Relaxed point defects in CsSbO2 (C2/c)

Each is one defect in a periodic cell, named by the atoms that it adds and removes. Nearby atoms may have rearranged, and its site needn't be the most stable one. Unless it was free, the lattice is the bulk crystal's, which may come from another functional.

Sn in place of one Sb atom (Cs12O24Sb11Sn, charge +1), relaxed in r2SCAN+rVV10:
48
Lattice="0 9.6424 0 5.9125 0 -9.4462 -6.1704 4.8212 -9.5705" pbc="T T T"
Sn -0.994 5.085 -17.834
O -1.059 5.43 -15.846
Cs -2.456 8.243 -15.5
Cs 1.625 3.359 -15.401
Sb 1.548 8.835 -15.422
Sb -2.534 13.716 -15.372
O 0.019 10.069 -15.203
O -2.399 4.585 -13.344
O 1.574 9.213 -13.292
Sb -3.948 5.804 -13.112
Cs 0.129 6.258 -13.086
Sb 0.049 10.45 -13.07
O -1.488 9.228 -12.862
O 2.593 4.409 -12.822
O -3.854 5.282 -11.013
O 4.161 5.227 -10.9
O 0.088 10.056 -10.945
Cs -1.388 3.414 -10.71
Sb 2.616 4.013 -10.693
Cs 2.539 8.169 -10.701
Sb -1.444 8.829 -10.729
O -2.959 10.076 -10.487
O 1.115 5.267 -10.448
O 5.248 0.62 -10.248
O -5.196 13.822 -8.67
O 2.683 4.355 -8.554
O -1.388 9.187 -8.59
Sb -2.895 10.438 -8.353
Sb 1.17 5.606 -8.296
Cs 5.176 6.14 -8.275
Cs -2.819 6.236 -8.341
Cs 1.097 11.054 -8.325
O -0.351 4.371 -8.076
O -4.42 9.199 -8.113
O 3.457 9.017 -7.995
O 1.23 5.221 -6.165
O -2.849 10.073 -6.204
Sb -0.304 3.998 -5.938
Cs -0.357 8.241 -5.947
O -1.819 5.246 -5.712
O 2.123 10.113 -5.641
O -0.256 4.379 -3.805
Sb -1.775 5.623 -3.585
Cs 2.217 6.208 -3.552
Cs -1.863 11.075 -3.571
O 0.664 9.418 -3.319
Sb 0.795 8.894 -1.293
Cs 0.716 3.427 -1.154

Sn in place of one Sb atom (Cs24O48Sb23Sn, charge -1), relaxed in r2SCAN+rVV10:
96
Lattice="2.1428 -9.6424 9.5291 2.1428 9.6424 9.5291 -13.1542 0 -4.8888" pbc="T T T"
O -12.315 -0.482 -3.999
O -5.791 0.437 -1.496
Cs -11.37 -1.399 -1.343
Sb -7.315 -0.794 -1.265
O -8.837 0.441 -1.033
O -11.293 -5.257 0.826
O -11.294 4.398 0.832
O -7.262 -0.42 0.869
Cs -8.798 -3.412 1.096
Sb -8.789 0.809 1.101
Cs -4.691 1.397 1.141
Sn -0.736 0.86 1.185
O -10.308 -0.431 1.328
O -2.309 -0.487 1.471
O -8.739 0.423 3.237
O -4.72 -4.414 3.272
O -4.72 5.253 3.271
O -0.669 0.35 3.415
Cs -10.275 -6.279 3.465
Sb -6.252 -5.635 3.507
Cs -6.204 -1.412 3.493
Sb -10.264 -0.809 3.459
Sb -2.213 -0.835 3.513
Cs -10.276 3.408 3.463
Cs -2.212 3.363 3.54
Sb -6.233 4.006 3.493
O -7.764 -4.386 3.73
O -7.762 5.23 3.73
O -3.737 0.424 3.804
O -6.196 -5.248 5.637
O -10.221 -0.43 5.594
O -6.185 4.374 5.632
O -2.185 -0.466 5.734
Cs -7.789 -8.242 5.856
Sb -7.712 -4.005 5.865
Sb 0.338 -4.02 5.939
Cs -3.684 -3.387 5.894
Sb -3.677 0.782 5.908
Cs -7.701 1.406 5.859
Cs 0.314 1.395 5.936
Sb -7.707 5.612 5.863
Cs -3.686 6.232 5.905
Sb 0.332 5.624 5.951
O -9.242 -5.225 6.09
O -5.219 -0.44 6.137
O -9.235 4.384 6.089
O -1.191 -5.244 6.168
O -1.191 4.387 6.174
O -7.672 -4.384 8
O -7.662 5.227 7.998
O 0.381 -4.395 8.075
O -3.653 0.418 8.063
O 0.377 5.236 8.085
Sb -9.197 -5.621 8.22
Cs -9.194 -1.423 8.226
Sb -9.194 4.004 8.223
Cs -5.172 -6.24 8.265
Sb -1.146 -5.624 8.309
Cs -1.15 -1.424 8.304
Sb -5.172 -0.817 8.265
Cs -5.17 3.368 8.265
Sb -1.146 4.002 8.306
Cs -1.113 8.244 8.344
O -2.67 -4.385 8.531
O -6.69 0.419 8.466
O -2.678 5.227 8.533
O 1.364 0.422 8.577
O -1.101 -5.231 10.439
O -5.124 -0.438 10.392
O -1.104 4.38 10.44
Cs -6.659 -3.384 10.637
Sb -6.667 0.785 10.622
Sb -2.629 -4.008 10.665
Cs 1.405 -3.431 10.709
Sb 1.405 0.798 10.709
Cs -2.64 1.406 10.67
Sb -2.63 5.611 10.668
Cs 1.408 6.282 10.708
O -8.159 -0.463 10.795
O -4.147 -5.249 10.892
O -0.121 -0.432 10.934
O -4.155 4.376 10.897
O -6.607 0.426 12.725
O 1.447 0.418 12.841
Cs -4.139 -1.41 13.038
Sb -8.134 -0.83 13.018
Sb -0.078 -0.812 13.07
Cs -0.065 3.408 13.068
O 2.43 -4.392 13.344
O -1.602 0.421 13.294
O 2.436 5.239 13.334
O -0.034 -0.437 15.202
Sb -1.551 0.806 15.429
Cs 2.498 1.396 15.482
O -3.081 -0.419 15.659
O 3.48 0.36 18.007

Sn in place of one Sb atom (Cs24O48Sb23Sn, atomic moments summing to 0.7 μB), relaxed in r2SCAN+rVV10:
96
Lattice="2.1428 -9.6424 9.5291 2.1428 9.6424 9.5291 -13.1542 0 -4.8888" pbc="T T T"
O -12.265 -0.508 -3.992
O -5.791 0.425 -1.491
Cs -11.321 -1.429 -1.312
Sb -7.318 -0.803 -1.264
O -8.84 0.432 -1.038
O -11.296 -5.245 0.831
O -11.294 4.4 0.831
O -7.272 -0.428 0.87
Cs -8.793 -3.401 1.101
Sb -8.794 0.807 1.097
Cs -4.779 1.412 1.149
Sn -0.736 0.656 1.181
O -10.319 -0.423 1.325
O -2.372 -0.493 1.463
O -8.746 0.43 3.231
O -4.719 -4.389 3.273
O -0.714 0.446 3.321
O -4.718 5.248 3.274
Cs -10.258 -6.244 3.449
Sb -6.245 -5.62 3.5
Cs -6.24 -1.413 3.496
Sb -10.27 -0.801 3.459
Cs -10.257 3.408 3.457
Cs -2.221 3.399 3.545
Sb -6.248 4.022 3.501
Sb -2.25 -0.792 3.56
O -7.77 -4.388 3.728
O -7.769 5.26 3.728
O -3.767 0.441 3.797
O -6.199 -5.245 5.634
O -10.225 -0.424 5.593
O -6.197 4.395 5.634
O -2.178 -0.39 5.697
Cs -7.718 -8.234 5.856
Sb -7.724 -4.013 5.861
Sb 0.333 -4.013 5.946
Cs -3.707 -3.402 5.917
Sb -3.708 0.828 5.923
Cs -7.725 1.427 5.865
Sb -7.717 5.633 5.865
Sb 0.333 5.63 5.945
Cs -3.705 6.238 5.907
Cs 0.336 1.428 5.956
O -9.249 -5.246 6.091
O -5.225 -0.415 6.137
O -9.243 4.402 6.092
O -1.194 -5.242 6.17
O -1.193 4.399 6.17
O -7.673 -4.392 7.995
O -3.656 0.441 8.049
O -7.672 5.253 8
O 0.379 -4.397 8.079
O 0.379 5.246 8.079
Sb -9.197 -5.623 8.226
Cs -9.186 -1.408 8.222
Sb -9.197 4.022 8.225
Cs -5.169 -6.24 8.261
Sb -1.147 -5.627 8.303
Cs -1.15 -1.41 8.303
Sb -5.176 -0.796 8.263
Cs -5.171 3.423 8.264
Sb -1.149 4.017 8.304
Cs -1.159 8.216 8.311
O -2.67 -4.394 8.536
O -6.692 0.447 8.482
O -2.672 5.25 8.531
O 1.359 0.431 8.576
O -1.095 -5.254 10.439
O -5.126 -0.421 10.39
O -1.103 4.392 10.439
Cs -6.646 -3.401 10.618
Sb -6.639 0.826 10.608
Sb -2.618 -4.018 10.67
Cs 1.4 -3.384 10.712
Sb 1.404 0.807 10.71
Cs -2.634 1.424 10.673
Sb -2.626 5.628 10.666
Cs 1.4 6.23 10.713
O -8.172 -0.387 10.832
O -4.147 -5.244 10.895
O -0.122 -0.423 10.936
O -4.151 4.397 10.896
O -6.577 0.43 12.732
O 1.451 0.424 12.842
Cs -4.1 -1.415 13.029
Sb -8.1 -0.795 12.968
Sb -0.075 -0.806 13.07
Cs -0.078 3.404 13.068
O 2.431 -4.392 13.34
O -1.599 0.428 13.299
O 2.43 5.251 13.341
O -0.026 -0.432 15.205
Sb -1.549 0.802 15.433
Cs 2.463 1.43 15.465
O -3.075 -0.427 15.66
O 3.526 0.454 18.098
